Relaxed structures: Fd-3m ZrMo2(100) on P21/c Co2Al9(001)

5 cells of ZrMo2(100) on 4 of Co2Al9(001), with [031] along [100]; the film is strained by +3.6% and +2.1% in the plane and −2.7% along its normal. The learned potential PET-MAD placed the film on the substrate, for up to three pairs of terminations. DFT then relaxed up to 6 Å on each side of the interface, with the rest of the substrate held and the rest of the film rigid, and the same atoms of each slab alone.

The interface (108 Al, 24 Co, 70 Mo and 35 Zr atoms), relaxed in r2SCAN+rVV10:
237
Lattice="12.2539 0 0 0 12.4311 0 0 0 38.4" pbc="T T F"
Al 6.042 0.466 7.241
Al 12.169 0.466 7.241
Al 6.042 6.682 7.241
Al 12.169 6.682 7.241
Al 2.478 1.768 7.349
Al 8.605 1.768 7.349
Al 4.757 3.06 7.321
Al 10.884 3.06 7.321
Al 2.478 7.984 7.349
Al 8.605 7.984 7.349
Al 4.757 9.276 7.321
Al 10.884 9.276 7.321
Al 1.151 4.339 7.416
Al 7.278 4.339 7.416
Al 1.151 10.555 7.416
Al 7.278 10.555 7.416
Al 3.618 5.468 7.796
Al 9.745 5.468 7.796
Al 3.618 11.684 7.796
Al 9.745 11.684 7.796
Co 0.536 2.356 8.635
Co 6.663 2.356 8.635
Co 0.536 8.572 8.635
Co 6.663 8.572 8.635
Al 1.474 0.222 9.41
Al 7.601 0.222 9.41
Al 4.536 1.359 9.374
Al 10.662 1.359 9.374
Al 1.474 6.437 9.41
Al 7.601 6.437 9.41
Al 4.536 7.575 9.374
Al 10.662 7.575 9.374
Al 2.643 3.346 9.573
Al 8.77 3.346 9.573
Al 5.651 4.42 9.591
Al 11.778 4.42 9.591
Al 2.643 9.562 9.573
Al 8.77 9.562 9.573
Al 5.651 10.636 9.591
Al 11.778 10.636 9.591
Co 3.576 5.493 10.22
Co 9.703 5.493 10.22
Co 3.576 11.708 10.22
Co 9.703 11.708 10.22
Al 0.484 2.414 11.17
Al 6.611 2.414 11.17
Al 0.484 8.63 11.17
Al 6.611 8.63 11.17
Al 2.947 1.211 11.576
Al 9.074 1.211 11.576
Al 1.625 4.986 11.63
Al 7.752 4.986 11.63
Al 5.352 6.21 11.583
Al 11.479 6.21 11.583
Al 2.947 7.426 11.576
Al 9.074 7.426 11.576
Al 1.625 11.202 11.63
Al 7.752 11.202 11.63
Al 5.352 12.426 11.583
Al 11.479 12.426 11.583
Al 4.079 3.813 11.925
Al 10.206 3.813 11.925
Al 4.079 10.029 11.925
Al 10.206 10.029 11.925
Co 0.981 0.73 12.965
Co 7.108 0.73 12.965
Co 0.981 6.946 12.965
Co 7.108 6.946 12.965
Al 8.079 9.062 13.432
Al 11.172 1.815 13.532
Al 8.05 2.855 13.538
Al 11.123 8.015 13.472
Al 4.945 1.703 13.571
Al 5.019 8 13.613
Al 1.863 9.175 13.629
Al 1.91 2.886 13.658
Al 0.012 4.895 13.816
Al 6.14 4.901 13.804
Al 9.207 6.001 13.827
Al 6.132 10.939 13.772
Al 12.19 11.202 13.849
Al 9.237 12.206 13.781
Al 2.998 5.921 13.851
Al 2.942 12.086 13.856
Co 4.03 3.822 14.403
Co 10.188 3.853 14.369
Co 10.136 10.06 14.389
Co 4.026 9.987 14.47
Al 7.231 0.653 15.401
Al 0.839 6.887 15.402
Al 6.988 7.147 15.407
Al 0.987 0.69 15.507
Al 12.024 9.346 15.62
Al 8.021 10.376 15.593
Al 9.568 1.945 15.746
Al 5.839 3.081 15.697
Al 8.191 4.336 15.725
Al 3.207 8.009 15.724
Al 9.518 8.135 15.684
Al 12.052 3.16 15.794
Al 4.698 11.949 15.764
Al 3.418 1.97 15.884
Al 4.67 5.671 15.942
Al 10.702 5.488 16.118
Al 2.308 4.376 16.194
Al 10.404 11.835 16.153
Al 2.631 10.482 16.348
Al 5.329 9.31 16.613
Co 7.577 2.455 17.103
Co 1.273 8.687 17.249
Co 1.469 2.436 17.269
Co 7.57 8.654 17.284
Al 8.526 6.422 17.478
Al 0.345 11.017 17.507
Al 5.725 1.063 17.612
Al 11.584 7.476 17.721
Al 11.566 1.402 17.84
Al 2.071 6.539 17.751
Al 9.531 9.801 17.837
Al 2.478 0.328 17.897
Al 6.438 4.527 17.908
Al 6.919 10.928 17.855
Al 9.638 3.335 17.968
Co 4.444 11.397 18.058
Co 4.279 5.466 18.238
Al 0.162 4.306 18.536
Co 10.463 5.508 18.537
Al 8.632 0.517 18.582
Co 10.604 11.752 18.595
Al 4.212 2.674 19.089
Al 6.609 7.315 19.077
Al 2.28 9.898 19.081
Mo 7.341 2.559 19.616
Mo 3.813 7.382 19.606
Mo 9.703 7.655 19.598
Mo 11.475 9.597 19.577
Mo 5.124 9.755 19.57
Mo 1.397 2.185 19.68
Mo 2.565 4.771 19.651
Mo 8.398 4.919 19.734
Mo 0.461 12.3 19.788
Mo 6.171 12.314 19.887
Zr 0.74 7.246 20.346
Zr 8.125 9.936 20.425
Zr 10.547 2.333 20.494
Zr 5.55 4.915 20.617
Zr 3.287 12.283 20.627
Mo 0.69 4.228 21.412
Mo 10.493 5.521 21.36
Mo 8.089 6.779 21.449
Mo 10.606 11.669 21.395
Mo 8.117 0.546 21.457
Mo 5.609 1.816 21.495
Mo 3.162 2.995 21.537
Mo 5.653 7.989 21.496
Mo 3.224 9.17 21.485
Mo 0.796 10.399 21.457
Zr 10.561 8.598 22.323
Zr 0.739 1.14 22.406
Zr 8.094 3.628 22.376
Zr 3.147 6.125 22.351
Zr 5.678 11.052 22.393
Mo 9.948 1.139 23.232
Mo 11.147 3.636 23.236
Mo 0.097 6.117 23.212
Mo 8.747 11.082 23.235
Mo 3.811 1.137 23.32
Mo 5.034 3.64 23.311
Mo 6.255 6.142 23.3
Mo 1.345 8.548 23.261
Mo 7.504 8.627 23.271
Mo 2.594 11.043 23.298
Zr 6.9 1.131 24.212
Zr 1.939 3.646 24.217
Zr 9.343 6.113 24.193
Zr 4.423 8.588 24.226
Zr 11.763 11.079 24.2
Mo 1.978 0.518 25.094
Mo 11.776 1.76 25.096
Mo 9.331 3.005 25.094
Mo 6.875 4.247 25.096
Mo 4.429 5.491 25.094
Mo 1.973 6.733 25.096
Mo 11.781 7.977 25.094
Mo 9.325 9.219 25.096
Mo 6.88 10.463 25.094
Mo 4.424 11.705 25.096
Zr 4.427 2.384 26.02
Zr 11.78 4.87 26.02
Zr 6.878 7.356 26.02
Zr 1.976 9.843 26.02
Zr 9.329 12.329 26.02
Mo 1.373 2.38 26.942
Mo 7.501 2.385 26.94
Mo 2.6 4.871 26.94
Mo 8.726 4.866 26.942
Mo 3.824 7.352 26.942
Mo 9.952 7.357 26.94
Mo 5.051 9.844 26.94
Mo 11.177 9.838 26.942
Mo 0.149 12.33 26.94
Mo 6.275 12.325 26.942
Zr 10.576 2.37 27.828
Zr 5.675 4.856 27.828
Zr 0.773 7.343 27.828
Zr 8.126 9.829 27.828
Zr 3.224 12.315 27.828
Mo 8.14 0.507 28.732
Mo 3.239 2.993 28.732
Mo 10.591 5.479 28.732
Mo 5.689 7.965 28.732
Mo 0.788 10.452 28.732
Mo 5.68 1.746 28.791
Mo 0.778 4.232 28.791
Mo 8.131 6.718 28.791
Mo 3.229 9.204 28.791
Mo 10.582 11.69 28.791
Zr 0.797 1.123 29.647
Zr 8.149 3.61 29.647
Zr 3.248 6.096 29.647
Zr 10.6 8.582 29.647
Zr 5.699 11.068 29.647
Mo 3.852 1.019 30.455
Mo 10.05 1.209 30.459
Mo 11.204 3.505 30.455
Mo 5.149 3.695 30.459
Mo 6.302 5.991 30.455
Mo 0.247 6.181 30.459
Mo 1.401 8.477 30.455
Mo 7.599 8.668 30.459
Mo 8.753 10.964 30.455
Mo 2.698 11.154 30.459
Zr 7.109 1.027 31.193
Zr 2.207 3.513 31.193
Zr 9.559 6 31.193
Zr 4.658 8.486 31.193
Zr 12.01 10.972 31.193

The strained slab of Fd-3m ZrMo2(100) alone (70 Mo and 35 Zr atoms), relaxed in r2SCAN+rVV10:
105
Lattice="12.2539 0 0 0 12.4311 0 0 0 25.6" pbc="T T F"
Mo 0.228 0.152 7.068
Mo 1.231 2.108 7.063
Mo 7.579 2.637 7.067
Mo 8.584 4.593 7.064
Mo 2.68 5.124 7.067
Mo 3.681 7.081 7.064
Mo 10.03 7.609 7.067
Mo 11.034 9.566 7.064
Mo 5.13 10.095 7.067
Mo 6.131 12.052 7.064
Zr 10.531 2.373 7.865
Zr 5.629 4.86 7.865
Zr 0.727 7.345 7.865
Zr 8.08 9.832 7.865
Zr 3.178 12.318 7.865
Mo 8.095 0.498 8.739
Mo 5.611 1.76 8.736
Mo 3.193 2.985 8.738
Mo 0.709 4.247 8.737
Mo 10.545 5.471 8.738
Mo 8.062 6.733 8.736
Mo 5.644 7.958 8.739
Mo 3.16 9.219 8.736
Mo 0.742 10.444 8.738
Mo 10.513 11.706 8.736
Zr 0.723 1.13 9.741
Zr 8.076 3.616 9.741
Zr 3.174 6.103 9.742
Zr 10.526 8.589 9.741
Zr 5.625 11.075 9.741
Mo 3.785 1.12 10.575
Mo 9.92 1.139 10.575
Mo 5.018 3.625 10.574
Mo 11.137 3.607 10.575
Mo 0.116 6.111 10.575
Mo 6.236 6.093 10.575
Mo 1.334 8.579 10.575
Mo 7.469 8.598 10.575
Mo 2.567 11.084 10.574
Mo 8.687 11.065 10.575
Zr 6.853 1.129 11.525
Zr 1.951 3.615 11.524
Zr 9.303 6.101 11.524
Zr 4.402 8.588 11.525
Zr 11.754 11.074 11.524
Mo 1.957 0.507 12.414
Mo 11.755 1.749 12.416
Mo 9.309 2.993 12.414
Mo 6.853 4.235 12.416
Mo 4.408 5.479 12.414
Mo 1.952 6.722 12.416
Mo 11.76 7.966 12.414
Mo 9.304 9.208 12.416
Mo 6.859 10.452 12.414
Mo 4.402 11.694 12.416
Zr 4.406 2.373 13.34
Zr 11.758 4.859 13.34
Zr 6.857 7.345 13.34
Zr 1.955 9.831 13.34
Zr 9.308 12.318 13.34
Mo 1.352 2.368 14.262
Mo 7.48 2.373 14.26
Mo 2.579 4.86 14.26
Mo 8.705 4.855 14.262
Mo 3.803 7.341 14.262
Mo 9.931 7.346 14.26
Mo 5.029 9.832 14.26
Mo 11.155 9.827 14.262
Mo 0.128 12.318 14.26
Mo 6.254 12.313 14.262
Zr 10.555 2.359 15.148
Zr 5.654 4.845 15.148
Zr 0.752 7.331 15.148
Zr 8.104 9.818 15.148
Zr 3.203 12.304 15.148
Mo 8.119 0.495 16.052
Mo 5.659 1.734 16.111
Mo 3.217 2.982 16.052
Mo 0.757 4.22 16.111
Mo 10.57 5.468 16.052
Mo 8.11 6.707 16.111
Mo 5.668 7.954 16.052
Mo 3.208 9.193 16.111
Mo 0.767 10.44 16.052
Mo 10.56 11.679 16.111
Zr 0.776 1.112 16.967
Zr 8.128 3.598 16.967
Zr 3.227 6.085 16.967
Zr 10.579 8.571 16.967
Zr 5.677 11.057 16.967
Mo 3.83 1.008 17.775
Mo 10.029 1.198 17.779
Mo 11.183 3.494 17.775
Mo 5.127 3.684 17.779
Mo 6.281 5.98 17.775
Mo 0.226 6.17 17.779
Mo 1.38 8.466 17.775
Mo 7.578 8.656 17.779
Mo 8.732 10.952 17.775
Mo 2.677 11.143 17.779
Zr 7.088 1.016 18.513
Zr 2.186 3.502 18.513
Zr 9.538 5.988 18.513
Zr 4.637 8.474 18.513
Zr 11.989 10.961 18.513

The interface (108 Al, 24 Co, 70 Mo and 35 Zr atoms), relaxed in r2SCAN+rVV10:
237
Lattice="12.2539 0 0 0 12.4311 0 0 0 38.4" pbc="T T F"
Co 0.541 2.336 7.068
Co 6.668 2.336 7.068
Co 0.541 8.552 7.068
Co 6.668 8.552 7.068
Al 4.911 0.927 7.205
Al 11.038 0.927 7.205
Al 4.911 7.142 7.205
Al 11.038 7.142 7.205
Al 1.907 0.555 7.26
Al 8.034 0.555 7.26
Al 1.907 6.771 7.26
Al 8.034 6.771 7.26
Al 2.31 3.698 7.492
Al 8.437 3.698 7.492
Al 5.255 4.049 7.5
Al 11.381 4.049 7.5
Al 2.31 9.914 7.492
Al 8.437 9.914 7.492
Al 5.255 10.265 7.5
Al 11.381 10.265 7.5
Co 3.601 5.516 8.278
Co 9.728 5.516 8.278
Co 3.601 11.731 8.278
Co 9.728 11.731 8.278
Al 0.497 2.427 9.352
Al 6.624 2.427 9.352
Al 0.497 8.642 9.352
Al 6.624 8.642 9.352
Al 2.998 1.248 9.692
Al 9.125 1.248 9.692
Al 5.331 6.162 9.726
Al 11.458 6.162 9.726
Al 2.998 7.463 9.692
Al 9.125 7.463 9.692
Al 5.331 12.378 9.726
Al 11.458 12.378 9.726
Al 1.662 5.065 9.768
Al 7.789 5.065 9.768
Al 1.662 11.28 9.768
Al 7.789 11.28 9.768
Al 4.024 3.788 10.055
Al 10.151 3.788 10.055
Al 4.024 10.004 10.055
Al 10.151 10.004 10.055
Co 0.986 0.729 11.087
Co 7.113 0.729 11.087
Co 0.986 6.945 11.087
Co 7.113 6.945 11.087
Al 5.015 1.821 11.602
Al 11.142 1.821 11.602
Al 1.908 2.89 11.64
Al 8.035 2.89 11.64
Al 5.015 8.037 11.602
Al 11.142 8.037 11.602
Al 1.908 9.106 11.64
Al 8.035 9.106 11.64
Al 6.107 4.902 11.962
Al 12.233 4.902 11.962
Al 3.09 5.996 11.953
Al 9.217 5.996 11.953
Al 6.107 11.118 11.962
Al 12.233 11.118 11.962
Al 3.09 12.211 11.953
Al 9.217 12.211 11.953
Co 4.002 3.838 12.497
Co 10.129 3.838 12.497
Co 4.002 10.053 12.497
Co 10.129 10.053 12.497
Al 0.92 0.675 13.548
Al 0.897 6.89 13.531
Al 7.024 6.931 13.539
Al 7.038 0.68 13.592
Al 3.341 1.902 13.831
Al 3.341 8.095 13.803
Al 9.469 1.903 13.854
Al 5.76 3.086 13.917
Al 11.873 3.072 13.86
Al 2.014 4.301 13.88
Al 8.162 4.287 13.908
Al 9.483 8.19 13.899
Al 5.736 9.304 13.924
Al 11.909 9.308 13.852
Al 1.982 10.539 13.917
Al 8.157 10.523 13.938
Al 10.603 5.499 14.238
Al 4.506 5.537 14.271
Al 10.606 11.685 14.303
Al 4.476 11.774 14.271
Co 1.351 2.388 15.265
Co 7.515 2.403 15.333
Co 1.388 8.575 15.267
Co 7.504 8.637 15.327
Al 11.561 1.25 15.801
Al 2.365 6.412 15.835
Al 8.487 6.521 15.777
Al 11.574 7.45 15.795
Al 8.501 0.312 15.956
Al 2.399 0.39 16
Al 5.43 1.336 16.01
Al 5.489 7.504 15.999
Al 3.503 9.56 15.957
Al 3.418 3.318 16.075
Al 9.665 3.304 16.149
Al 0.377 4.416 16.07
Al 6.578 4.562 16.104
Al 6.554 10.711 16.132
Al 9.548 9.546 16.389
Al 0.063 10.233 16.412
Co 10.523 5.448 16.694
Co 4.407 11.682 16.726
Co 4.443 5.47 16.767
Co 10.498 11.697 16.76
Al 1.576 8.329 17.608
Al 7.54 2.346 17.813
Al 1.209 2.444 17.768
Al 7.484 8.516 17.811
Al 8.474 5.133 17.929
Al 10.079 7.361 18.006
Al 2.484 11.071 18.038
Al 0.229 12.326 18.01
Al 10.107 1.243 18.06
Al 5.053 3.568 18.121
Al 2.545 4.926 18.08
Al 0.094 5.982 18.09
Al 4.971 9.772 18.112
Al 6.187 12.312 18.241
Al 3.885 7.275 18.321
Al 3.636 1.216 18.407
Al 8.574 11.35 18.366
Al 6.083 6.112 18.624
Al 10.512 3.95 19.033
Al 0.039 9.34 19.426
Mo 9.454 9.186 19.66
Mo 2.99 9.219 19.844
Mo 10.722 11.707 19.835
Mo 11.928 1.729 19.9
Mo 5.762 1.836 19.945
Mo 7.095 4.085 19.9
Mo 0.869 4.205 19.909
Mo 1.786 6.778 19.884
Mo 8.26 6.891 19.932
Mo 4.322 11.597 19.916
Zr 8.786 1.698 20.615
Zr 6.32 9.173 20.574
Zr 3.866 4.281 20.728
Zr 1.393 11.732 20.749
Zr 11.208 6.763 20.803
Mo 8.755 11.07 21.531
Mo 3.854 1.136 21.619
Mo 8.804 4.851 21.616
Mo 6.329 6.101 21.595
Mo 3.868 7.347 21.561
Mo 6.317 12.278 21.571
Mo 1.438 2.382 21.664
Mo 11.2 3.623 21.691
Mo 1.357 8.617 21.748
Mo 11.161 9.87 21.739
Zr 8.738 8.001 22.545
Zr 11.186 0.512 22.567
Zr 6.324 2.985 22.569
Zr 1.416 5.49 22.593
Zr 3.865 10.427 22.557
Mo 8.134 0.49 23.417
Mo 9.36 2.961 23.448
Mo 4.484 5.49 23.419
Mo 5.701 7.981 23.406
Mo 6.921 10.447 23.396
Mo 2.031 0.524 23.465
Mo 3.263 3.004 23.457
Mo 10.586 5.474 23.471
Mo 11.798 7.969 23.497
Mo 0.799 10.479 23.502
Zr 5.1 0.497 24.38
Zr 0.181 2.995 24.412
Zr 7.527 5.49 24.386
Zr 2.667 7.956 24.401
Zr 9.942 10.472 24.402
Mo 9.985 1.128 25.285
Mo 7.54 2.373 25.283
Mo 5.084 3.615 25.285
Mo 2.638 4.859 25.283
Mo 0.182 6.101 25.285
Mo 9.991 7.345 25.283
Mo 7.535 8.587 25.285
Mo 5.089 9.831 25.283
Mo 2.633 11.073 25.285
Mo 0.188 12.317 25.283
Zr 2.637 1.752 26.209
Zr 9.989 4.238 26.209
Zr 5.087 6.724 26.209
Zr 0.186 9.21 26.209
Zr 7.538 11.697 26.209
Mo 11.837 1.748 27.131
Mo 5.711 1.753 27.129
Mo 0.809 4.239 27.129
Mo 6.935 4.234 27.131
Mo 2.034 6.72 27.131
Mo 8.161 6.725 27.129
Mo 3.26 9.211 27.129
Mo 9.386 9.206 27.131
Mo 4.484 11.693 27.131
Mo 10.612 11.698 27.129
Zr 8.786 1.738 28.017
Zr 3.884 4.224 28.017
Zr 11.236 6.711 28.017
Zr 6.335 9.197 28.017
Zr 1.433 11.683 28.017
Mo 1.448 2.361 28.921
Mo 8.8 4.847 28.921
Mo 3.899 7.333 28.921
Mo 11.251 9.819 28.921
Mo 6.35 12.306 28.921
Mo 3.889 1.113 28.98
Mo 11.242 3.6 28.98
Mo 6.34 6.086 28.98
Mo 1.439 8.572 28.98
Mo 8.791 11.058 28.98
Zr 11.26 0.491 29.836
Zr 6.359 2.978 29.836
Zr 1.457 5.464 29.836
Zr 8.809 7.95 29.836
Zr 3.908 10.436 29.836
Mo 2.061 0.387 30.644
Mo 8.259 0.577 30.648
Mo 9.413 2.873 30.644
Mo 3.358 3.063 30.648
Mo 4.512 5.359 30.644
Mo 10.71 5.549 30.648
Mo 11.864 7.845 30.644
Mo 5.809 8.036 30.648
Mo 6.963 10.332 30.644
Mo 0.907 10.522 30.648
Zr 5.318 0.395 31.383
Zr 0.416 2.881 31.383
Zr 7.769 5.367 31.383
Zr 2.867 7.854 31.383
Zr 10.22 10.34 31.383

The interface (108 Al, 24 Co, 70 Mo and 35 Zr atoms), relaxed in r2SCAN+rVV10:
237
Lattice="12.2539 0 0 0 12.4311 0 0 0 38.4" pbc="T T F"
Al 6.042 0.466 7.303
Al 12.169 0.466 7.303
Al 6.042 6.682 7.303
Al 12.169 6.682 7.303
Al 2.478 1.768 7.41
Al 8.605 1.768 7.41
Al 4.757 3.06 7.382
Al 10.884 3.06 7.382
Al 2.478 7.984 7.41
Al 8.605 7.984 7.41
Al 4.757 9.276 7.382
Al 10.884 9.276 7.382
Al 1.151 4.339 7.477
Al 7.278 4.339 7.477
Al 1.151 10.555 7.477
Al 7.278 10.555 7.477
Al 3.618 5.468 7.858
Al 9.745 5.468 7.858
Al 3.618 11.684 7.858
Al 9.745 11.684 7.858
Co 0.536 2.356 8.697
Co 6.663 2.356 8.697
Co 0.536 8.572 8.697
Co 6.663 8.572 8.697
Al 4.536 1.359 9.436
Al 10.662 1.359 9.436
Al 4.536 7.575 9.436
Al 10.662 7.575 9.436
Al 1.474 0.222 9.472
Al 7.601 0.222 9.472
Al 1.474 6.437 9.472
Al 7.601 6.437 9.472
Al 2.643 3.346 9.635
Al 8.77 3.346 9.635
Al 2.643 9.562 9.635
Al 8.77 9.562 9.635
Al 5.651 4.42 9.653
Al 11.778 4.42 9.653
Al 5.651 10.636 9.653
Al 11.778 10.636 9.653
Co 3.576 5.493 10.282
Co 9.703 5.493 10.282
Co 3.576 11.708 10.282
Co 9.703 11.708 10.282
Al 0.484 2.414 11.232
Al 6.611 2.414 11.232
Al 0.484 8.63 11.232
Al 6.611 8.63 11.232
Al 2.947 1.211 11.638
Al 9.074 1.211 11.638
Al 5.352 6.21 11.645
Al 11.479 6.21 11.645
Al 2.947 7.426 11.638
Al 9.074 7.426 11.638
Al 5.352 12.426 11.645
Al 11.479 12.426 11.645
Al 1.625 4.986 11.692
Al 7.752 4.986 11.692
Al 1.625 11.202 11.692
Al 7.752 11.202 11.692
Al 4.079 3.813 11.986
Al 10.206 3.813 11.986
Al 4.079 10.029 11.986
Al 10.206 10.029 11.986
Co 0.981 0.73 13.027
Co 7.108 0.73 13.027
Co 0.981 6.946 13.027
Co 7.108 6.946 13.027
Al 1.982 2.812 13.527
Al 8.034 2.907 13.596
Al 5.038 8.033 13.589
Al 11.105 8.014 13.641
Al 1.955 9.112 13.572
Al 8.04 9.084 13.579
Al 5.015 1.8 13.691
Al 11.221 1.846 13.665
Al 9.152 5.914 13.785
Al 9.177 12.212 13.844
Al 3.083 5.93 13.885
Al 0.062 11.094 13.924
Al 0.036 4.857 14.017
Al 6.09 4.859 14.002
Al 6.066 11.134 13.952
Al 3.02 12.184 13.993
Co 4.005 3.779 14.535
Co 10.162 3.844 14.473
Co 4.012 10.033 14.497
Co 10.14 10.095 14.451
Al 0.918 7.204 15.268
Al 7 0.834 15.407
Al 7.117 6.931 15.417
Al 0.94 0.801 15.575
Al 9.494 2.021 15.78
Al 1.894 3.983 15.758
Al 3.391 8.003 15.79
Al 8.041 10.539 15.775
Al 10.53 5.744 15.948
Al 9.463 8.246 15.886
Al 5.755 9.301 15.947
Al 10.828 12.007 15.94
Al 8.154 4.271 15.97
Al 11.811 9.414 16.044
Al 2.024 10.451 16.012
Al 3.382 1.838 16.093
Al 5.653 3.189 16.273
Al 4.171 5.399 16.342
Al 4.436 11.742 16.316
Al 11.643 3.345 16.634
Co 7.536 8.437 17.201
Co 1.431 8.477 17.241
Co 9.816 10.353 17.246
Co 7.535 2.302 17.3
Al 0.593 5.756 17.264
Al 8.707 0.179 17.354
Co 1.436 2.217 17.455
Al 5.423 7.265 17.706
Al 8.601 6.29 17.797
Al 3.887 9.384 17.921
Al 6.231 0.515 18.041
Al 2.606 4.007 18.251
Co 10.736 5.504 18.273
Al 11.944 10.682 18.338
Al 2.341 0.089 18.488
Al 9.592 2.856 18.497
Al 11.803 1.293 18.583
Al 6.762 4.249 18.625
Al 2.502 6.787 18.607
Al 6.977 10.234 18.598
Al 11.915 7.721 18.666
Co 4.574 5.289 18.812
Co 4.552 11.469 18.81
Al 9.261 8.786 18.859
Zr 4.553 2.223 19.485
Zr 12.138 4.247 19.631
Zr 1.921 9.569 19.731
Zr 9.564 11.836 19.798
Zr 7.044 7.132 19.902
Mo 1.572 2.005 20.343
Mo 7.634 2.156 20.294
Mo 8.886 4.583 20.37
Mo 10.105 6.894 20.444
Mo 4.077 7.2 20.528
Mo 5.094 9.578 20.481
Mo 6.388 11.986 20.527
Mo 0.346 12.076 20.513
Mo 2.847 4.757 20.646
Mo 11.224 9.371 20.623
Zr 10.69 2.021 21.346
Zr 3.36 12.092 21.313
Zr 5.82 4.576 21.402
Zr 0.91 7.017 21.484
Zr 8.21 9.549 21.542
Mo 5.804 1.511 22.216
Mo 3.367 2.712 22.24
Mo 8.229 0.23 22.273
Mo 0.933 3.922 22.304
Mo 10.735 5.104 22.277
Mo 0.866 10.166 22.334
Mo 10.712 11.393 22.344
Mo 8.274 6.381 22.361
Mo 5.806 7.698 22.396
Mo 3.306 8.981 22.351
Zr 0.917 0.851 23.199
Zr 8.256 3.301 23.158
Zr 5.779 10.821 23.227
Zr 3.365 5.815 23.264
Zr 10.698 8.265 23.252
Mo 10.081 0.843 24.122
Mo 3.968 0.865 24.113
Mo 5.186 3.303 24.128
Mo 11.314 3.294 24.122
Mo 0.284 5.787 24.149
Mo 2.743 10.818 24.136
Mo 6.422 5.78 24.152
Mo 1.512 8.295 24.158
Mo 7.644 8.286 24.176
Mo 8.86 10.802 24.168
Zr 7.027 0.837 25.04
Zr 2.125 3.323 25.04
Zr 9.477 5.809 25.04
Zr 4.576 8.296 25.04
Zr 11.928 10.782 25.04
Mo 2.129 0.214 25.961
Mo 11.927 1.456 25.963
Mo 9.482 2.7 25.961
Mo 7.026 3.942 25.963
Mo 4.58 5.186 25.961
Mo 2.124 6.428 25.963
Mo 11.932 7.672 25.961
Mo 9.476 8.914 25.963
Mo 7.031 10.159 25.961
Mo 4.575 11.4 25.963
Zr 4.579 2.08 26.89
Zr 11.932 4.566 26.89
Zr 7.03 7.052 26.89
Zr 2.129 9.538 26.89
Zr 9.481 12.025 26.89
Mo 1.52 2.083 27.825
Mo 7.642 2.078 27.827
Mo 2.741 4.564 27.827
Mo 8.873 4.569 27.825
Mo 10.093 7.05 27.827
Mo 3.971 7.056 27.825
Mo 5.191 9.536 27.827
Mo 11.323 9.542 27.825
Mo 0.29 12.023 27.827
Mo 6.422 12.028 27.825
Zr 10.708 2.079 28.684
Zr 5.806 4.565 28.684
Zr 0.904 7.051 28.684
Zr 8.257 9.538 28.684
Zr 3.355 12.024 28.684
Mo 8.25 0.216 29.656
Mo 5.812 1.45 29.656
Mo 3.348 2.703 29.656
Mo 0.911 3.936 29.656
Mo 10.701 5.189 29.656
Mo 8.263 6.423 29.656
Mo 5.799 7.675 29.656
Mo 3.362 8.909 29.656
Mo 0.897 10.161 29.656
Mo 10.714 11.395 29.656
Zr 0.908 0.836 30.485
Zr 8.261 3.322 30.485
Zr 3.359 5.808 30.485
Zr 10.711 8.294 30.485
Zr 5.81 10.781 30.485
Mo 3.932 0.733 31.243
Mo 10.148 0.966 31.233
Mo 11.284 3.219 31.243
Mo 5.247 3.452 31.233
Mo 6.382 5.705 31.243
Mo 0.345 5.938 31.233
Mo 1.481 8.191 31.243
Mo 7.698 8.424 31.233
Mo 8.833 10.678 31.243
Mo 2.796 10.91 31.233
